Relaxed structures from a DFT study of these cases:
- a 2-atom Ti cluster on Cu(100)
- a single Ti adatom on Cu(100)
- a 3-atom Ti cluster on Cu(100)
- a 4-atom Ti cluster on Cu(100)
- a 5-atom Ti cluster on Cu(100)
- a 6-atom Ti cluster on Cu(100)

They can include metastable forms and reference structures, such as a clean host or a free molecule. Learned potentials proposed many of the starting structures, and made any amorphous part.

A slab (Cu80Ti, net moment 2.3 μB), relaxed in r2SCAN+rVV10 with the first 32 atoms held:
81
Lattice="10.0709 0 0 0 10.0709 0 0 0 25.6" pbc="T T F"
Cu 0 0 2
Cu 2.518 0 2
Cu 5.035 0 2
Cu 7.553 0 2
Cu 0 2.518 2
Cu 2.518 2.518 2
Cu 5.035 2.518 2
Cu 7.553 2.518 2
Cu 0 5.035 2
Cu 2.518 5.035 2
Cu 5.035 5.035 2
Cu 7.553 5.035 2
Cu 0 7.553 2
Cu 2.518 7.553 2
Cu 5.035 7.553 2
Cu 7.553 7.553 2
Cu 1.259 1.259 3.78
Cu 3.777 1.259 3.78
Cu 6.294 1.259 3.78
Cu 8.812 1.259 3.78
Cu 1.259 3.777 3.78
Cu 3.777 3.777 3.78
Cu 6.294 3.777 3.78
Cu 8.812 3.777 3.78
Cu 1.259 6.294 3.78
Cu 3.777 6.294 3.78
Cu 6.294 6.294 3.78
Cu 8.812 6.294 3.78
Cu 1.259 8.812 3.78
Cu 3.777 8.812 3.78
Cu 6.294 8.812 3.78
Cu 8.812 8.812 3.78
Cu 0.001 -0.001 5.563
Cu 2.513 0.001 5.561
Cu 5.032 0.004 5.566
Cu 7.555 0.001 5.566
Cu 0 2.518 5.568
Cu 2.512 2.523 5.561
Cu 5.035 2.522 5.563
Cu 7.553 2.519 5.563
Cu 0.005 5.031 5.562
Cu 2.517 5.034 5.567
Cu 5.037 5.034 5.563
Cu 7.555 5.032 5.563
Cu 7.558 7.55 5.566
Cu 0.004 7.552 5.563
Cu 2.515 7.554 5.562
Cu 5.035 7.552 5.567
Cu 3.764 1.271 7.336
Cu 6.291 1.262 7.344
Cu 8.812 1.258 7.347
Cu 3.776 6.292 7.341
Cu 6.302 6.292 7.343
Cu 8.822 6.285 7.341
Cu 3.773 8.817 7.339
Cu 6.296 8.813 7.342
Cu 8.813 8.807 7.346
Cu 1.255 1.253 7.36
Cu 1.26 3.776 7.357
Cu 3.783 3.779 7.36
Cu 6.295 3.777 7.36
Cu 8.807 3.774 7.36
Cu 1.263 6.3 7.359
Cu 1.259 8.812 7.359
Cu 2.514 0 9.088
Cu 4.995 0.04 9.09
Cu 7.563 0.011 9.091
Cu 2.519 2.517 9.08
Cu 5.036 2.522 9.09
Cu 7.551 2.506 9.091
Cu 10.068 2.514 9.082
Cu 0 5.035 9.08
Cu 2.523 5.039 9.082
Cu 5.04 5.048 9.092
Cu 7.555 5.032 9.089
Cu 5.023 7.537 9.08
Cu 7.591 7.518 9.101
Cu 0.005 7.551 9.086
Cu 2.534 7.557 9.09
Cu 10.057 10.067 9.091
Ti 6.269 8.811 10.842

A slab (Cu80Ti, net moment 2.1 μB), relaxed in RPBE with the first 32 atoms held:
81
Lattice="10.3891 0 0 0 10.3891 0 0 0 26.409" pbc="T T F"
Cu 0 0 2.063
Cu 2.598 0 2.063
Cu 5.194 0 2.063
Cu 7.792 0 2.063
Cu 0 2.598 2.063
Cu 2.598 2.598 2.063
Cu 5.194 2.598 2.063
Cu 7.792 2.598 2.063
Cu 0 5.194 2.063
Cu 2.598 5.194 2.063
Cu 5.194 5.194 2.063
Cu 7.792 5.194 2.063
Cu 0 7.792 2.063
Cu 2.598 7.792 2.063
Cu 5.194 7.792 2.063
Cu 7.792 7.792 2.063
Cu 1.299 1.299 3.9
Cu 3.896 1.299 3.9
Cu 6.493 1.299 3.9
Cu 9.091 1.299 3.9
Cu 1.299 3.896 3.9
Cu 3.896 3.896 3.9
Cu 6.493 3.896 3.9
Cu 9.091 3.896 3.9
Cu 1.299 6.493 3.9
Cu 3.896 6.493 3.9
Cu 6.493 6.493 3.9
Cu 9.091 6.493 3.9
Cu 1.299 9.091 3.9
Cu 3.896 9.091 3.9
Cu 6.493 9.091 3.9
Cu 9.091 9.091 3.9
Cu 0.003 0 5.735
Cu 2.596 0 5.736
Cu 5.193 0.001 5.743
Cu 7.793 0.001 5.743
Cu 0.004 2.601 5.736
Cu 2.594 2.601 5.737
Cu 5.194 2.599 5.736
Cu 7.792 2.599 5.735
Cu 0.004 5.191 5.736
Cu 2.594 5.192 5.737
Cu 5.194 5.193 5.736
Cu 7.792 5.193 5.736
Cu 0.003 7.792 5.735
Cu 2.596 7.792 5.736
Cu 5.193 7.791 5.743
Cu 7.793 7.791 5.743
Cu 1.299 1.292 7.586
Cu 3.891 1.304 7.569
Cu 6.493 1.299 7.574
Cu 9.097 1.305 7.566
Cu 1.298 3.896 7.584
Cu 3.903 3.896 7.586
Cu 6.493 3.896 7.586
Cu 9.084 3.896 7.586
Cu 1.299 6.5 7.586
Cu 3.891 6.489 7.569
Cu 6.493 6.493 7.574
Cu 9.097 6.487 7.566
Cu 1.299 9.091 7.585
Cu 3.896 9.091 7.574
Cu 6.493 9.091 7.586
Cu 9.091 9.09 7.572
Cu 2.599 -0.001 9.363
Cu 5.161 0.033 9.385
Cu 7.826 0.034 9.382
Cu 10.386 -0.001 9.363
Cu 2.6 2.595 9.355
Cu 5.195 2.595 9.363
Cu 7.791 2.594 9.363
Cu 10.387 2.595 9.355
Cu 2.6 5.197 9.355
Cu 5.195 5.198 9.363
Cu 7.791 5.196 9.363
Cu 10.387 5.197 9.355
Cu 2.599 7.793 9.363
Cu 5.162 7.761 9.385
Cu 7.826 7.757 9.385
Cu 10.387 7.793 9.361
Ti 6.501 9.092 11.072

A slab (Cu80Ti, net moment 1.7 μB), relaxed in PBEsol with the first 32 atoms held:
81
Lattice="10.08 0 0 0 10.08 0 0 0 25.623" pbc="T T F"
Cu 0 0 2.002
Cu 2.52 0 2.002
Cu 5.04 0 2.002
Cu 7.56 0 2.002
Cu 0 2.52 2.002
Cu 2.52 2.52 2.002
Cu 5.04 2.52 2.002
Cu 7.56 2.52 2.002
Cu 0 5.04 2.002
Cu 2.52 5.04 2.002
Cu 5.04 5.04 2.002
Cu 7.56 5.04 2.002
Cu 0 7.56 2.002
Cu 2.52 7.56 2.002
Cu 5.04 7.56 2.002
Cu 7.56 7.56 2.002
Cu 1.26 1.26 3.783
Cu 3.78 1.26 3.783
Cu 6.3 1.26 3.783
Cu 8.82 1.26 3.783
Cu 1.26 3.78 3.783
Cu 3.78 3.78 3.783
Cu 6.3 3.78 3.783
Cu 8.82 3.78 3.783
Cu 1.26 6.3 3.783
Cu 3.78 6.3 3.783
Cu 6.3 6.3 3.783
Cu 8.82 6.3 3.783
Cu 1.26 8.82 3.783
Cu 3.78 8.82 3.783
Cu 6.3 8.82 3.783
Cu 8.82 8.82 3.783
Cu 0.001 0 5.566
Cu 2.518 0 5.565
Cu 5.04 0 5.574
Cu 7.56 -0.001 5.574
Cu 0.004 2.525 5.567
Cu 2.515 2.525 5.566
Cu 5.04 2.522 5.565
Cu 7.56 2.522 5.566
Cu 0.004 5.037 5.567
Cu 2.516 5.036 5.567
Cu 5.041 5.038 5.566
Cu 7.561 5.038 5.566
Cu 0.002 7.56 5.566
Cu 2.518 7.56 5.566
Cu 5.041 7.559 5.574
Cu 7.56 7.56 5.574
Cu 3.77 1.269 7.339
Cu 6.3 1.261 7.348
Cu 8.828 1.269 7.341
Cu 3.773 6.291 7.342
Cu 8.829 6.292 7.343
Cu 3.778 8.819 7.347
Cu 1.259 1.254 7.362
Cu 1.26 3.781 7.362
Cu 3.787 3.78 7.362
Cu 6.301 3.779 7.362
Cu 8.814 3.78 7.363
Cu 1.262 6.308 7.363
Cu 6.302 6.298 7.35
Cu 1.26 8.82 7.362
Cu 6.3 8.819 7.372
Cu 8.821 8.819 7.35
Cu 2.519 0.001 9.09
Cu 4.996 0.039 9.101
Cu 7.596 0.039 9.105
Cu 10.077 0 9.091
Cu 2.523 2.518 9.083
Cu 5.041 2.517 9.091
Cu 7.559 2.518 9.092
Cu 10.078 2.518 9.083
Cu 2.524 5.044 9.083
Cu 5.042 5.039 9.092
Cu 7.56 5.041 9.092
Cu 10.079 5.043 9.084
Cu 5.005 7.519 9.108
Cu 7.599 7.523 9.11
Cu 0.002 7.562 9.092
Cu 2.528 7.564 9.093
Ti 6.288 8.829 10.713

A slab (Cu80Ti2, net moment 4.2 μB), relaxed in r2SCAN+rVV10 with the first 32 atoms held:
82
Lattice="10.0709 0 0 0 10.0709 0 0 0 25.6" pbc="T T F"
Cu 0 0 2
Cu 2.518 0 2
Cu 5.035 0 2
Cu 7.553 0 2
Cu 0 2.518 2
Cu 2.518 2.518 2
Cu 5.035 2.518 2
Cu 7.553 2.518 2
Cu 0 5.035 2
Cu 2.518 5.035 2
Cu 5.035 5.035 2
Cu 7.553 5.035 2
Cu 0 7.553 2
Cu 2.518 7.553 2
Cu 5.035 7.553 2
Cu 7.553 7.553 2
Cu 1.259 1.259 3.78
Cu 3.777 1.259 3.78
Cu 6.294 1.259 3.78
Cu 8.812 1.259 3.78
Cu 1.259 3.777 3.78
Cu 3.777 3.777 3.78
Cu 6.294 3.777 3.78
Cu 8.812 3.777 3.78
Cu 1.259 6.294 3.78
Cu 3.777 6.294 3.78
Cu 6.294 6.294 3.78
Cu 8.812 6.294 3.78
Cu 1.259 8.812 3.78
Cu 3.777 8.812 3.78
Cu 6.294 8.812 3.78
Cu 8.812 8.812 3.78
Cu -0.001 -0.001 5.57
Cu 2.518 0.001 5.562
Cu 5.036 0 5.57
Cu 7.553 0.002 5.567
Cu 0.002 2.521 5.565
Cu 2.518 2.526 5.563
Cu 5.033 2.522 5.565
Cu 7.553 2.522 5.562
Cu 0.003 5.032 5.565
Cu 2.518 5.027 5.563
Cu 5.034 5.032 5.565
Cu 7.554 5.032 5.562
Cu 0 7.553 5.569
Cu 2.518 7.552 5.561
Cu 5.036 7.554 5.57
Cu 7.554 7.552 5.567
Cu 1.266 1.262 7.346
Cu 3.769 1.263 7.346
Cu 6.293 1.265 7.34
Cu 8.811 1.264 7.34
Cu 1.267 6.291 7.346
Cu 3.77 6.29 7.344
Cu 6.296 6.289 7.339
Cu 8.813 6.289 7.34
Cu 1.262 8.811 7.348
Cu 3.774 8.813 7.347
Cu 1.254 3.776 7.366
Cu 3.782 3.777 7.366
Cu 6.298 3.777 7.366
Cu 8.808 3.776 7.366
Cu 6.306 8.813 7.357
Cu 8.801 8.812 7.357
Cu 0.026 0.018 9.086
Cu 5.007 0.019 9.089
Cu 7.55 0.072 9.136
Cu 2.517 2.512 9.087
Cu 5.037 2.511 9.093
Cu 7.553 2.525 9.102
Cu 10.068 2.508 9.093
Cu 2.519 5.041 9.087
Cu 5.039 5.046 9.094
Cu 7.553 5.031 9.104
Cu 10.069 5.043 9.092
Cu 0.029 7.535 9.089
Cu 5.008 7.534 9.084
Cu 7.555 7.482 9.135
Cu 2.52 7.556 9.103
Cu 2.517 10.067 9.105
Ti 6.289 8.8 10.917
Ti 8.809 8.821 10.919

A slab (Cu80Ti2, net moment 2.6 μB), relaxed in RPBE with the first 32 atoms held:
82
Lattice="10.3891 0 0 0 10.3891 0 0 0 26.409" pbc="T T F"
Cu 0 0 2.063
Cu 2.598 0 2.063
Cu 5.194 0 2.063
Cu 7.792 0 2.063
Cu 0 2.598 2.063
Cu 2.598 2.598 2.063
Cu 5.194 2.598 2.063
Cu 7.792 2.598 2.063
Cu 0 5.194 2.063
Cu 2.598 5.194 2.063
Cu 5.194 5.194 2.063
Cu 7.792 5.194 2.063
Cu 0 7.792 2.063
Cu 2.598 7.792 2.063
Cu 5.194 7.792 2.063
Cu 7.792 7.792 2.063
Cu 1.299 1.299 3.9
Cu 3.896 1.299 3.9
Cu 6.493 1.299 3.9
Cu 9.091 1.299 3.9
Cu 1.299 3.896 3.9
Cu 3.896 3.896 3.9
Cu 6.493 3.896 3.9
Cu 9.091 3.896 3.9
Cu 1.299 6.493 3.9
Cu 3.896 6.493 3.9
Cu 6.493 6.493 3.9
Cu 9.091 6.493 3.9
Cu 1.299 9.091 3.9
Cu 3.896 9.091 3.9
Cu 6.493 9.091 3.9
Cu 9.091 9.091 3.9
Cu 2.598 0.002 5.736
Cu 7.792 0 5.744
Cu 0.003 2.599 5.736
Cu 2.598 2.602 5.737
Cu 5.192 2.599 5.736
Cu 7.792 2.597 5.733
Cu 0.005 5.191 5.732
Cu 2.598 5.186 5.735
Cu 5.19 5.191 5.732
Cu 7.792 5.193 5.731
Cu -0.001 7.797 5.742
Cu 2.597 7.792 5.734
Cu 5.195 7.797 5.743
Cu 7.792 7.796 5.744
Cu 5.196 10.387 5.744
Cu 10.388 10.387 5.744
Cu 1.3 1.298 7.577
Cu 3.895 1.298 7.578
Cu 6.493 1.299 7.572
Cu 9.091 1.299 7.572
Cu 1.295 3.896 7.588
Cu 3.9 3.896 7.588
Cu 6.493 3.899 7.578
Cu 9.091 3.899 7.577
Cu 1.303 6.491 7.569
Cu 3.891 6.491 7.569
Cu 6.489 6.49 7.558
Cu 9.094 6.49 7.558
Cu 1.296 9.093 7.577
Cu 3.898 9.092 7.577
Cu 6.508 9.094 7.601
Cu 9.075 9.094 7.601
Cu 0.022 0.013 9.392
Cu 2.598 -0.001 9.364
Cu 5.173 0.013 9.393
Cu 7.792 0.12 9.447
Cu 2.598 2.593 9.356
Cu 5.199 2.593 9.358
Cu 7.793 2.632 9.354
Cu 10.386 2.594 9.357
Cu 2.597 5.198 9.355
Cu 5.199 5.205 9.359
Cu 7.792 5.177 9.363
Cu 10.385 5.205 9.358
Cu 7.791 7.672 9.407
Cu 0.03 7.773 9.376
Cu 2.596 7.789 9.359
Cu 5.163 7.774 9.377
Ti 6.59 9.05 11.19
Ti 8.995 9.051 11.189

A slab (Cu80Ti2, net moment 2 μB), relaxed in PBEsol with the first 32 atoms held:
82
Lattice="10.08 0 0 0 10.08 0 0 0 25.623" pbc="T T F"
Cu 0 0 2.002
Cu 2.52 0 2.002
Cu 5.04 0 2.002
Cu 7.56 0 2.002
Cu 0 2.52 2.002
Cu 2.52 2.52 2.002
Cu 5.04 2.52 2.002
Cu 7.56 2.52 2.002
Cu 0 5.04 2.002
Cu 2.52 5.04 2.002
Cu 5.04 5.04 2.002
Cu 7.56 5.04 2.002
Cu 0 7.56 2.002
Cu 2.52 7.56 2.002
Cu 5.04 7.56 2.002
Cu 7.56 7.56 2.002
Cu 1.26 1.26 3.783
Cu 3.78 1.26 3.783
Cu 6.3 1.26 3.783
Cu 8.82 1.26 3.783
Cu 1.26 3.78 3.783
Cu 3.78 3.78 3.783
Cu 6.3 3.78 3.783
Cu 8.82 3.78 3.783
Cu 1.26 6.3 3.783
Cu 3.78 6.3 3.783
Cu 6.3 6.3 3.783
Cu 8.82 6.3 3.783
Cu 1.26 8.82 3.783
Cu 3.78 8.82 3.783
Cu 6.3 8.82 3.783
Cu 8.82 8.82 3.783
Cu 2.521 0.002 5.565
Cu 0.003 2.523 5.564
Cu 2.519 2.528 5.566
Cu 5.036 2.525 5.565
Cu 7.559 2.522 5.563
Cu 0.003 5.036 5.565
Cu 2.52 5.034 5.567
Cu 5.037 5.038 5.566
Cu 7.56 5.039 5.564
Cu 0 7.561 5.572
Cu 2.521 7.558 5.565
Cu 5.041 7.563 5.572
Cu 7.561 7.561 5.573
Cu 0 10.076 5.571
Cu 5.04 10.078 5.572
Cu 7.56 10.078 5.573
Cu 1.264 1.261 7.348
Cu 6.293 1.267 7.338
Cu 8.825 1.264 7.336
Cu 6.296 6.297 7.341
Cu 8.826 6.293 7.339
Cu 3.775 1.264 7.35
Cu 1.254 3.78 7.366
Cu 3.783 3.781 7.366
Cu 6.3 3.781 7.359
Cu 8.817 3.779 7.359
Cu 1.264 6.297 7.35
Cu 3.776 6.3 7.35
Cu 1.262 8.819 7.352
Cu 3.781 8.822 7.352
Cu 6.312 8.82 7.373
Cu 8.811 8.818 7.372
Cu 0.032 0.014 9.105
Cu 2.521 0 9.094
Cu 5.013 0.02 9.105
Cu 7.561 0.108 9.12
Cu 2.516 2.516 9.085
Cu 5.041 2.515 9.093
Cu 7.556 2.538 9.092
Cu 10.071 2.51 9.087
Cu 2.521 5.044 9.084
Cu 7.559 5.018 9.094
Cu 10.075 5.045 9.089
Cu 5.045 5.05 9.091
Cu 7.565 7.447 9.127
Cu 0.03 7.541 9.107
Cu 5.012 7.547 9.106
Cu 2.521 7.561 9.092
Ti 6.398 8.817 10.855
Ti 8.727 8.834 10.856

A slab (Cu80Ti3, net moment 4.1 μB), relaxed in r2SCAN+rVV10 with the first 32 atoms held:
83
Lattice="10.0709 0 0 0 10.0709 0 0 0 25.6" pbc="T T F"
Cu 0 0 2
Cu 2.518 0 2
Cu 5.035 0 2
Cu 7.553 0 2
Cu 0 2.518 2
Cu 2.518 2.518 2
Cu 5.035 2.518 2
Cu 7.553 2.518 2
Cu 0 5.035 2
Cu 2.518 5.035 2
Cu 5.035 5.035 2
Cu 7.553 5.035 2
Cu 0 7.553 2
Cu 2.518 7.553 2
Cu 5.035 7.553 2
Cu 7.553 7.553 2
Cu 1.259 1.259 3.78
Cu 3.777 1.259 3.78
Cu 6.294 1.259 3.78
Cu 8.812 1.259 3.78
Cu 1.259 3.777 3.78
Cu 3.777 3.777 3.78
Cu 6.294 3.777 3.78
Cu 8.812 3.777 3.78
Cu 1.259 6.294 3.78
Cu 3.777 6.294 3.78
Cu 6.294 6.294 3.78
Cu 8.812 6.294 3.78
Cu 1.259 8.812 3.78
Cu 3.777 8.812 3.78
Cu 6.294 8.812 3.78
Cu 8.812 8.812 3.78
Cu 0.002 0 5.564
Cu 2.528 0.001 5.562
Cu 2.522 2.513 5.563
Cu 5.034 2.516 5.568
Cu 7.548 2.513 5.572
Cu 10.066 2.511 5.565
Cu 2.525 5.036 5.563
Cu 5.035 5.038 5.564
Cu 7.547 5.031 5.566
Cu 10.066 5.031 5.568
Cu 0.001 7.56 5.562
Cu 2.527 7.562 5.564
Cu 5.037 7.564 5.562
Cu 7.548 7.557 5.563
Cu 5.03 10.065 5.57
Cu 7.552 10.069 5.568
Cu 6.282 1.246 7.345
Cu 1.261 3.757 7.322
Cu 1.27 6.306 7.31
Cu 8.792 6.297 7.322
Cu 1.27 8.825 7.35
Cu 1.263 1.255 7.352
Cu 3.769 1.269 7.368
Cu 8.823 1.251 7.355
Cu 3.776 3.78 7.355
Cu 6.286 3.787 7.355
Cu 8.8 3.764 7.354
Cu 3.79 6.305 7.35
Cu 6.29 6.299 7.352
Cu 3.778 8.813 7.377
Cu 6.305 8.805 7.368
Cu 8.816 8.811 7.355
Cu 0.016 5.051 8.995
Cu 2.515 0.02 9.099
Cu 5.04 0.005 9.09
Cu 5.029 2.526 9.103
Cu 7.515 2.479 9.058
Cu 2.515 2.551 9.137
Cu 5.012 5.039 9.114
Cu 2.536 5.061 9.081
Cu 2.514 7.55 9.103
Cu 0.025 7.571 9.082
Cu 5.055 7.55 9.099
Cu 7.586 7.551 9.137
Cu 0.003 10.048 9.114
Cu 7.561 10.065 9.103
Cu 0.034 2.442 9.164
Cu 7.476 5.069 9.163
Ti 8.73 3.697 10.927
Ti 1.107 4.075 10.989
Ti 9.108 6.142 10.989

A slab (Cu80Ti3, net moment 3.8 μB), relaxed in RPBE with the first 32 atoms held:
83
Lattice="10.3891 0 0 0 10.3891 0 0 0 26.409" pbc="T T F"
Cu 0 0 2.063
Cu 2.598 0 2.063
Cu 5.194 0 2.063
Cu 7.792 0 2.063
Cu 0 2.598 2.063
Cu 2.598 2.598 2.063
Cu 5.194 2.598 2.063
Cu 7.792 2.598 2.063
Cu 0 5.194 2.063
Cu 2.598 5.194 2.063
Cu 5.194 5.194 2.063
Cu 7.792 5.194 2.063
Cu 0 7.792 2.063
Cu 2.598 7.792 2.063
Cu 5.194 7.792 2.063
Cu 7.792 7.792 2.063
Cu 1.299 1.299 3.9
Cu 3.896 1.299 3.9
Cu 6.493 1.299 3.9
Cu 9.091 1.299 3.9
Cu 1.299 3.896 3.9
Cu 3.896 3.896 3.9
Cu 6.493 3.896 3.9
Cu 9.091 3.896 3.9
Cu 1.299 6.493 3.9
Cu 3.896 6.493 3.9
Cu 6.493 6.493 3.9
Cu 9.091 6.493 3.9
Cu 1.299 9.091 3.9
Cu 3.896 9.091 3.9
Cu 6.493 9.091 3.9
Cu 9.091 9.091 3.9
Cu 0.003 0 5.737
Cu 2.608 0.003 5.736
Cu 2.602 2.591 5.734
Cu 5.192 2.597 5.741
Cu 7.785 2.591 5.743
Cu 10.384 2.588 5.735
Cu 2.606 5.196 5.733
Cu 5.194 5.197 5.738
Cu 7.782 5.19 5.736
Cu 10.384 5.189 5.738
Cu 0.001 7.8 5.732
Cu 2.607 7.802 5.735
Cu 5.198 7.802 5.736
Cu 7.786 7.797 5.734
Cu 5.19 10.385 5.744
Cu 7.791 10.387 5.74
Cu 1.301 3.873 7.539
Cu 1.31 6.505 7.531
Cu 9.068 6.496 7.539
Cu 1.3 1.3 7.583
Cu 3.884 1.313 7.596
Cu 6.483 1.288 7.571
Cu 9.103 1.292 7.584
Cu 3.89 3.902 7.582
Cu 6.487 3.908 7.584
Cu 9.074 3.879 7.568
Cu 3.907 6.505 7.575
Cu 6.495 6.494 7.583
Cu 1.31 9.102 7.575
Cu 3.899 9.094 7.601
Cu 6.508 9.079 7.596
Cu 9.097 9.084 7.581
Cu 0.01 5.204 9.242
Cu 7.753 2.559 9.339
Cu 2.594 0.024 9.368
Cu 5.2 0.005 9.359
Cu 2.587 2.644 9.423
Cu 5.186 2.605 9.369
Cu 2.605 5.226 9.364
Cu 5.166 5.198 9.378
Cu 0.031 7.799 9.364
Cu 2.6 7.795 9.372
Cu 5.218 7.789 9.368
Cu 7.839 7.782 9.423
Cu 0.004 10.36 9.378
Cu 7.8 10.381 9.369
Cu 0.034 2.521 9.463
Cu 7.716 5.228 9.463
Ti 9.019 3.825 11.241
Ti 1.092 4.23 11.282
Ti 9.425 6.287 11.282

A slab (Cu80Ti3, net moment 3.5 μB), relaxed in PBEsol with the first 32 atoms held:
83
Lattice="10.08 0 0 0 10.08 0 0 0 25.623" pbc="T T F"
Cu 0 0 2.002
Cu 2.52 0 2.002
Cu 5.04 0 2.002
Cu 7.56 0 2.002
Cu 0 2.52 2.002
Cu 2.52 2.52 2.002
Cu 5.04 2.52 2.002
Cu 7.56 2.52 2.002
Cu 0 5.04 2.002
Cu 2.52 5.04 2.002
Cu 5.04 5.04 2.002
Cu 7.56 5.04 2.002
Cu 0 7.56 2.002
Cu 2.52 7.56 2.002
Cu 5.04 7.56 2.002
Cu 7.56 7.56 2.002
Cu 1.26 1.26 3.783
Cu 3.78 1.26 3.783
Cu 6.3 1.26 3.783
Cu 8.82 1.26 3.783
Cu 1.26 3.78 3.783
Cu 3.78 3.78 3.783
Cu 6.3 3.78 3.783
Cu 8.82 3.78 3.783
Cu 1.26 6.3 3.783
Cu 3.78 6.3 3.783
Cu 6.3 6.3 3.783
Cu 8.82 6.3 3.783
Cu 1.26 8.82 3.783
Cu 3.78 8.82 3.783
Cu 6.3 8.82 3.783
Cu 8.82 8.82 3.783
Cu 0.003 0 5.567
Cu 2.53 0.003 5.566
Cu 2.525 2.515 5.564
Cu 5.037 2.519 5.57
Cu 7.554 2.514 5.573
Cu 10.076 2.513 5.567
Cu 2.527 5.041 5.564
Cu 5.04 5.043 5.568
Cu 7.553 5.036 5.567
Cu 10.075 5.035 5.569
Cu 0.001 7.567 5.564
Cu 2.529 7.569 5.565
Cu 5.043 7.569 5.566
Cu 7.555 7.564 5.564
Cu 5.035 10.075 5.572
Cu 7.559 10.077 5.57
Cu 6.287 1.247 7.346
Cu 1.265 3.758 7.321
Cu 1.273 6.313 7.313
Cu 8.798 6.305 7.321
Cu 1.262 1.26 7.358
Cu 3.771 1.271 7.37
Cu 8.829 1.251 7.358
Cu 3.776 3.785 7.358
Cu 6.291 3.789 7.358
Cu 8.804 3.764 7.35
Cu 3.794 6.312 7.351
Cu 6.299 6.303 7.358
Cu 1.272 8.834 7.351
Cu 3.783 8.823 7.377
Cu 6.311 8.811 7.37
Cu 8.825 8.816 7.358
Cu 0.013 5.053 8.972
Cu 2.516 0.021 9.098
Cu 5.045 0.005 9.088
Cu 5.031 2.526 9.099
Cu 7.518 2.478 9.062
Cu 2.516 2.555 9.143
Cu 5.017 5.043 9.11
Cu 2.537 5.071 9.089
Cu 0.031 7.577 9.089
Cu 2.522 7.562 9.101
Cu 5.061 7.556 9.098
Cu 7.595 7.556 9.143
Cu 0.003 10.057 9.109
Cu 7.566 10.071 9.099
Cu 0.029 2.448 9.17
Cu 7.487 5.069 9.169
Ti 8.734 3.695 10.91
Ti 1.089 4.087 10.936
Ti 9.125 6.128 10.936

A slab (Cu80Ti4, net moment 6.8 μB), relaxed in r2SCAN+rVV10 with the first 32 atoms held:
84
Lattice="10.0709 0 0 0 10.0709 0 0 0 25.6" pbc="T T F"
Cu 0 0 2
Cu 2.518 0 2
Cu 5.035 0 2
Cu 7.553 0 2
Cu 0 2.518 2
Cu 2.518 2.518 2
Cu 5.035 2.518 2
Cu 7.553 2.518 2
Cu 0 5.035 2
Cu 2.518 5.035 2
Cu 5.035 5.035 2
Cu 7.553 5.035 2
Cu 0 7.553 2
Cu 2.518 7.553 2
Cu 5.035 7.553 2
Cu 7.553 7.553 2
Cu 1.259 1.259 3.78
Cu 3.777 1.259 3.78
Cu 6.294 1.259 3.78
Cu 8.812 1.259 3.78
Cu 1.259 3.777 3.78
Cu 3.777 3.777 3.78
Cu 6.294 3.777 3.78
Cu 8.812 3.777 3.78
Cu 1.259 6.294 3.78
Cu 3.777 6.294 3.78
Cu 6.294 6.294 3.78
Cu 8.812 6.294 3.78
Cu 1.259 8.812 3.78
Cu 3.777 8.812 3.78
Cu 6.294 8.812 3.78
Cu 8.812 8.812 3.78
Cu 0 0.002 5.569
Cu 2.518 0 5.56
Cu 7.553 0 5.571
Cu 0.005 2.523 5.571
Cu 2.523 2.522 5.561
Cu 5.038 2.516 5.568
Cu 7.555 2.518 5.569
Cu 0.004 5.041 5.561
Cu 2.518 5.035 5.552
Cu 5.032 5.03 5.561
Cu 7.553 5.035 5.56
Cu 2.513 7.549 5.561
Cu 5.031 7.548 5.571
Cu 7.551 7.553 5.569
Cu 10.069 7.555 5.568
Cu 5.035 10.069 5.569
Cu 1.275 1.257 7.341
Cu 6.295 1.258 7.347
Cu 8.817 1.264 7.35
Cu 1.278 3.796 7.335
Cu 8.81 3.793 7.341
Cu 3.757 6.275 7.335
Cu 6.296 6.278 7.341
Cu 3.76 8.814 7.341
Cu 6.289 8.807 7.35
Cu 8.812 8.813 7.347
Cu 3.777 1.254 7.353
Cu 3.785 3.768 7.356
Cu 6.3 3.776 7.353
Cu 1.251 6.303 7.355
Cu 8.807 6.295 7.353
Cu 1.258 8.817 7.353
Cu 0.051 2.568 9.043
Cu 4.985 7.503 9.043
Cu 0.067 0.009 9.142
Cu 2.518 0 9.128
Cu 7.553 0 9.08
Cu 2.532 2.514 9.099
Cu 5.044 2.509 9.113
Cu 7.563 2.584 9.143
Cu 2.518 5.035 9.083
Cu 5.039 5.021 9.099
Cu 7.553 5.036 9.128
Cu 10.067 5.05 9.099
Cu 7.544 7.487 9.142
Cu 2.504 7.557 9.099
Cu 10.063 7.561 9.113
Cu 4.969 10.061 9.142
Ti 6.393 1.159 11.026
Ti 8.954 1.401 10.981
Ti 6.152 8.67 10.98
Ti 8.713 8.911 11.026
